Relaxed crystal structures

Sr5Mg4In4 (I4/m), relaxed in r2SCAN:
{"group": "I4/m", "cell": {"a": 13.123, "c": 4.875}, "sites": [["Sr", "2a", 0, 0, 0], ["Sr", "8h", 0.2946, 0.3635, 0], ["Mg", "8h", 0.1032, 0.5679, 0], ["In", "8h", 0.0501, 0.2633, 0]]}

SrHg2In2 (I4/mmm), relaxed in r2SCAN:
{"group": "I4/mmm", "cell": {"a": 4.631, "c": 12.716}, "sites": [["Sr", "2a", 0, 0, 0], ["Hg", "4e", 0, 0, 0.3909], ["In", "4d", 0, 0.5, 0.25]]}

SrIn4 (C2/m), relaxed in r2SCAN:
{"group": "C2/m", "cell": {"a": 12.276, "b": 5.116, "c": 9.96, "beta": 114.48}, "sites": [["Sr", "4i", 0.159, 0, 0.2102], ["In", "4i", 0.1536, 0, 0.5593], ["In", "4i", 0.1644, 0, 0.8616], ["In", "4i", 0.4316, 0, 0.5951], ["In", "4i", 0.4286, 0, 0.0841]]}

Sr3In4Pb (Cmcm), relaxed in r2SCAN:
{"group": "Cmcm", "cell": {"a": 5.126, "b": 11.875, "c": 16.626}, "sites": [["Sr", "4c", 0, 0.1366, 0.25], ["Sr", "8f", 0, 0.4072, 0.1079], ["In", "8f", 0, 0.115, 0.0347], ["In", "8f", 0, 0.294, 0.5968], ["Pb", "4c", 0, 0.8438, 0.25]]}
